Relaxed surfaces of ScHfRu2 (Fm-3m)

Miller indices refer to the conventional cell with roughly a = 6.4 Å. A slab's termination, or an adsorbate's site, needn't be the most stable one. Unless it was free, the lattice is the bulk crystal's, which may come from another functional.

A (110) slab (4 Hf, 8 Ru and 4 Sc atoms), relaxed in RPBE:
16
Lattice="4.5933 0 0 0 6.4959 0 0 0 21.8899" pbc="T T F"
Sc 0 0 7.432
Ru 2.297 1.649 7.601
Hf 0 3.248 7.623
Ru 2.297 4.846 7.601
Hf 2.297 0 9.752
Ru 0 1.623 9.78
Sc 2.297 3.248 9.819
Ru 0 4.872 9.78
Sc 0 0 12.071
Ru 2.297 1.625 12.11
Hf 0 3.248 12.138
Ru 2.297 4.871 12.11
Hf 2.297 0 14.267
Ru 0 1.599 14.289
Ru 0 4.897 14.289
Sc 2.297 3.248 14.458

A (110) slab with H added as an adsorbate (1 H, 8 Hf, 16 Ru and 8 Sc atoms), relaxed in RPBE with the first 16 atoms held:
33
Lattice="4.5933 6.4959 0 -4.5933 6.4959 0 0 0 21.8899" pbc="T T F"
Sc 0 0 6.182
Sc 0 6.496 6.182
Hf 0 3.248 6.373
Ru -2.297 4.846 6.351
Ru 2.297 4.846 6.351
Ru -2.297 8.145 6.351
Ru 2.297 8.145 6.351
Hf 0 9.744 6.373
Ru 0 1.623 8.53
Ru 0 4.872 8.53
Hf -2.297 6.496 8.502
Hf 2.297 6.496 8.502
Ru 0 8.119 8.53
Ru 0 11.368 8.53
Sc -2.297 3.248 8.569
Sc 2.297 3.248 8.569
Sc -4.592 6.496 10.817
Sc -0.002 6.503 10.823
Hf -0.007 3.243 10.887
Ru -2.289 4.873 10.859
Ru 2.292 4.876 10.863
Ru -2.293 8.126 10.857
Ru 2.301 8.12 10.854
Hf 0.001 9.746 10.887
Ru -0.01 1.595 13.032
Ru -0.018 4.904 13.042
Hf -2.29 6.508 13.017
Hf 2.305 6.486 13.034
Ru -0.012 8.11 13.029
Ru 0.022 11.401 13.028
Sc -2.286 3.249 13.201
Sc 2.296 3.272 13.216
H 1.262 4.941 14.255

A (110) slab with H added as an adsorbate (1 H, 8 Hf, 16 Ru and 8 Sc atoms), relaxed in RPBE with the first 16 atoms held:
33
Lattice="4.5933 6.4959 0 -4.5933 6.4959 0 0 0 21.8899" pbc="T T F"
Sc 0 0 6.182
Sc 0 6.496 6.182
Hf 0 3.248 6.373
Ru -2.297 4.846 6.351
Ru 2.297 4.846 6.351
Ru -2.297 8.145 6.351
Ru 2.297 8.145 6.351
Hf 0 9.744 6.373
Ru 0 1.623 8.53
Ru 0 4.872 8.53
Hf -2.297 6.496 8.502
Hf 2.297 6.496 8.502
Ru 0 8.119 8.53
Ru 0 11.368 8.53
Sc -2.297 3.248 8.569
Sc 2.297 3.248 8.569
Sc 0 6.502 10.805
Sc 0 12.986 10.805
Hf 0 3.248 10.89
Ru -2.292 4.871 10.862
Ru 2.292 4.87 10.862
Ru -2.301 8.121 10.862
Ru 2.301 8.121 10.862
Hf 0 9.744 10.886
Hf -2.296 6.496 13.024
Hf 2.297 6.496 13.024
Ru 0 8.068 13.021
Ru 0 11.42 13.021
Ru 0 1.615 13.083
Ru 0 4.881 13.083
Sc -2.266 9.744 13.216
Sc 2.268 9.744 13.216
H 0.001 3.248 13.996
